Relaxed structures: Sn2As2Te5

In Sn2As2Te5, one Te atom in 20 (next to 3 As and 3 Sn) was replaced by P or Cl. All runs used one cell of 36 atoms, in which the atoms and the lattice relaxed.

Sn2As2Te5 (P-3m1), relaxed in vdW-DF2 (VASP):
{"group": "P-3m1", "cell": {"a": 4.465, "c": 18.071}, "sites": [["As", "2c", 0, 0, 0.3315], ["Sn", "2d", "1/3", "2/3", 0.1134], ["Te", "1a", 0, 0, 0], ["Te", "2d", "1/3", "2/3", 0.4144], ["Te", "2d", "1/3", "2/3", 0.7766]]}

P substituting for Te (next to 3 As and 3 Sn) in Sn2As2Te5 (P-3m1), 1 in 20, relaxed in r2SCAN+rVV10 (our DFT code):
36
Lattice="4.1812 -7.242 0 4.2911 7.3055 0.0119 0.0244 0.0141 16.9616" pbc="T T T"
Te 2.207 -3.547 0.012
Te 0.123 0.062 0.012
Te 4.314 0.075 0.009
Sn 6.378 -1.193 1.842
Sn 4.248 2.497 1.842
Sn 4.224 -4.805 1.915
Sn 2.118 -1.192 1.97
Te 4.326 -2.34 3.822
Te 2.228 1.293 3.822
Te 6.461 1.315 3.817
Te 4.363 4.932 3.834
As 4.181 -0.001 5.646
As 8.414 0.051 5.613
As 6.343 3.638 5.613
As 6.27 -3.623 5.657
Te 2.2 -1.145 7.133
Te 6.43 -1.105 7.147
Te 4.35 2.498 7.147
Te 4.301 -4.76 7.153
Te 6.422 1.292 9.83
Te 4.307 4.899 9.795
Te 4.182 -2.378 9.913
Te 2.123 1.188 9.913
As 8.369 0.019 11.26
As 6.293 3.615 11.26
As 6.147 -3.695 11.369
As 3.78 -0.233 11.691
Te 4.234 -4.799 13.141
P 2.196 -1.147 13.205
Te 6.412 -1.123 13.197
Te 4.326 2.491 13.197
Sn 4.068 -2.279 14.792
Sn 2.152 1.04 14.792
Sn 4.292 4.891 14.97
Sn 6.36 1.257 15.073
Te 2.263 3.719 16.902

P substituting for Te (next to 3 As and 3 Sn) in Sn2As2Te5 (P-3m1), 1 in 20, relaxed in rVV10 (our DFT code):
36
Lattice="4.2857 -7.4231 0 4.4024 7.4904 0.021 0.0429 0.0247 17.1517" pbc="T T T"
Te 2.273 -3.627 0.017
Te 0.139 0.069 0.017
Te 4.432 0.083 0.019
Sn 4.315 -4.933 1.95
Sn 6.533 -1.229 1.873
Sn 4.346 2.559 1.873
Sn 2.165 -1.226 2.013
Te 4.447 -2.392 3.923
Te 2.296 1.333 3.923
Te 6.635 1.355 3.925
Te 4.485 5.063 3.942
As 8.613 0.047 5.75
As 6.491 3.722 5.75
As 6.419 -3.718 5.791
As 4.271 -0.01 5.77
Te 4.39 -4.89 7.308
Te 2.242 -1.181 7.286
Te 6.58 -1.138 7.299
Te 4.449 2.554 7.299
Te 6.584 1.326 9.886
Te 4.42 5.025 9.861
Te 4.311 -2.43 9.951
Te 2.195 1.234 9.951
As 8.597 0.041 11.334
As 6.478 3.712 11.334
As 6.343 -3.762 11.417
As 3.91 -0.218 11.767
Te 4.378 -4.897 13.242
P 2.296 -1.15 13.296
Te 6.609 -1.129 13.312
Te 4.471 2.575 13.312
Sn 4.183 -2.32 14.924
Sn 2.227 1.069 14.924
Sn 4.406 5.017 15.139
Sn 6.547 1.304 15.235
Te 2.342 3.825 17.094

Cl substituting for Te (next to 3 As and 3 Sn) in Sn2As2Te5 (P-3m1), 1 in 20, spin-polarized, relaxed in r2SCAN+rVV10 (our DFT code):
{"group": "P3m1", "cell": {"a": 8.486, "c": 17.116}, "sites": [["As", "1c", "2/3", "1/3", 0.3262], ["As", "1c", "2/3", "1/3", 0.6731], ["As", "3d", 0.1662, 0.3324, 0.331], ["As", "3d", 0.1682, 0.3363, 0.6674], ["Cl", "1a", 0, 0, 0.7862], ["Sn", "1a", 0, 0, 0.1111], ["Sn", "1b", "1/3", "2/3", 0.8855], ["Sn", "3d", 0.0024, 0.5012, 0.1148], ["Sn", "3d", 0.3342, 0.1671, 0.8871], ["Te", "1a", 0, 0, 0.4158], ["Te", "1b", "1/3", "2/3", 0.2227], ["Te", "1b", "1/3", "2/3", 0.589], ["Te", "1c", "2/3", "1/3", 0.994], ["Te", "3d", 0.001, 0.5005, 0.4139], ["Te", "3d", 0.167, 0.3341, 0], ["Te", "3d", 0.333, 0.1665, 0.5853], ["Te", "3d", 0.334, 0.167, 0.2229], ["Te", "3d", 0.5005, 0.0009, 0.7764]]}

Cl substituting for Te (next to 3 As and 3 Sn) in Sn2As2Te5 (P-3m1), 1 in 20, spin-polarized, relaxed in rVV10 (our DFT code):
{"group": "P3m1", "cell": {"a": 8.704, "c": 17.162}, "sites": [["As", "1c", "2/3", "1/3", 0.3309], ["As", "1c", "2/3", "1/3", 0.6659], ["As", "3d", 0.1664, 0.3328, 0.3372], ["As", "3d", 0.1691, 0.3381, 0.6637], ["Cl", "1a", 0, 0, 0.7805], ["Sn", "1a", 0, 0, 0.1119], ["Sn", "1b", "1/3", "2/3", 0.8837], ["Sn", "3d", 0.0024, 0.5012, 0.1165], ["Sn", "3d", 0.3331, 0.1665, 0.8855], ["Te", "1a", 0, 0, 0.4227], ["Te", "1b", "1/3", "2/3", 0.2263], ["Te", "1b", "1/3", "2/3", 0.5819], ["Te", "1c", "2/3", "1/3", 0.9925], ["Te", "3d", 0.0003, 0.5001, 0.4206], ["Te", "3d", 0.1668, 0.3336, 0.9993], ["Te", "3d", 0.3325, 0.1662, 0.5796], ["Te", "3d", 0.3342, 0.1671, 0.2268], ["Te", "3d", 0.5002, 0.0003, 0.772]]}

Cl substituting for Te (next to 3 As and 3 Sn) in Sn2As2Te5 (P-3m1), 1 in 20, spin-polarized, relaxed in vdW-DF2 (VASP) (doubtful):
{"group": "P3m1", "cell": {"a": 8.974, "c": 18.209}, "sites": [["As", "1c", "2/3", "1/3", 0.305], ["As", "1c", "2/3", "1/3", 0.6526], ["As", "3d", 0.1726, 0.3451, 0.3487], ["As", "3d", 0.1735, 0.3469, 0.6715], ["Cl", "1a", 0, 0, 0.7806], ["Sn", "1a", 0, 0, 0.0872], ["Sn", "1b", "1/3", "2/3", 0.8678], ["Sn", "3d", 0.0025, 0.5013, 0.1227], ["Sn", "3d", 0.3336, 0.1668, 0.8911], ["Te", "1a", 0, 0, 0.4221], ["Te", "1b", "1/3", "2/3", 0.22], ["Te", "1b", "1/3", "2/3", 0.5905], ["Te", "1c", "2/3", "1/3", 0.9867], ["Te", "3d", 0.0032, 0.5016, 0.7716], ["Te", "3d", 0.0051, 0.5025, 0.4192], ["Te", "3d", 0.1668, 0.3336, 0.9958], ["Te", "3d", 0.3328, 0.1664, 0.5846], ["Te", "3d", 0.3428, 0.1714, 0.2239]]}
